Relaxed crystal structures

CaO2 (Cmce), relaxed in rev-vdW-DF2:
{"group": "Cmce", "cell": {"a": 4.597, "b": 5.473, "c": 6.005}, "sites": [["Ca", "4a", 0, 0, 0], ["O", "8f", 0, 0.4185, 0.101]]}

SrO2 (Cmce), relaxed in rev-vdW-DF2:
{"group": "Cmce", "cell": {"a": 4.945, "b": 5.478, "c": 6.457}, "sites": [["Sr", "4a", 0, 0, 0], ["O", "8f", 0, 0.4446, 0.1067]]}

SrO2 (I4/mmm), relaxed in rev-vdW-DF2:
{"group": "I4/mmm", "cell": {"a": 3.538, "c": 6.693}, "sites": [["Sr", "2a", 0, 0, 0], ["O", "4e", 0, 0, 0.3876]]}

PtO2 (Cmce), relaxed in rev-vdW-DF2:
{"group": "Cmce", "cell": {"a": 3.153, "b": 5.428, "c": 8.629}, "sites": [["Pt", "4a", 0, 0, 0], ["O", "8f", 0, 0.3341, 0.1089]]}

XeF2 (I4/mmm), relaxed in r2SCAN+D4:
{"group": "I4/mmm", "cell": {"a": 4.221, "c": 7.066}, "sites": [["Xe", "2a", 0, 0, 0], ["F", "4e", 0, 0, 0.2854]]}

BaS2 (Cmce), relaxed in rev-vdW-DF2:
{"group": "Cmce", "cell": {"a": 6.047, "b": 7.062, "c": 8.282}, "sites": [["Ba", "4a", 0, 0, 0], ["S", "8f", 0, 0.4263, 0.1117]]}

HgCl2 (Cmce), relaxed in rev-vdW-DF2:
{"group": "Cmce", "cell": {"a": 5.057, "b": 6.264, "c": 10.804}, "sites": [["Hg", "4a", 0, 0, 0], ["Cl", "8f", 0, 0.2966, 0.1315]]}

KrF2 (I4/mmm), relaxed in rev-vdW-DF2:
{"group": "I4/mmm", "cell": {"a": 4.171, "c": 6.558}, "sites": [["Kr", "2a", 0, 0, 0], ["F", "4e", 0, 0, 0.2946]]}

TiS2 (Cmce), relaxed in rev-vdW-DF2:
{"group": "Cmce", "cell": {"a": 3.394, "b": 5.866, "c": 11.752}, "sites": [["Ti", "4a", 0, 0, 0], ["S", "8f", 0, 0.3335, 0.1211]]}

SrO2 (C2/c), relaxed in rev-vdW-DF2:
{"group": "C2/c", "cell": {"a": 7.445, "b": 3.759, "c": 7.213, "beta": 119.11}, "sites": [["Sr", "4e", 0, 0.1727, 0.25], ["O", "8f", 0.1698, 0.3291, 0.0234]]}

SrO2 (Pna21), relaxed in rev-vdW-DF2:
{"group": "Pna2_1", "cell": {"a": 7.446, "b": 3.779, "c": 6.317}, "sites": [["Sr", "4a", 0.3746, 0.6714, 0], ["O", "4a", 0.0892, 0.3336, 0.894], ["O", "4a", 0.1592, 0.1734, 0.0972]]}
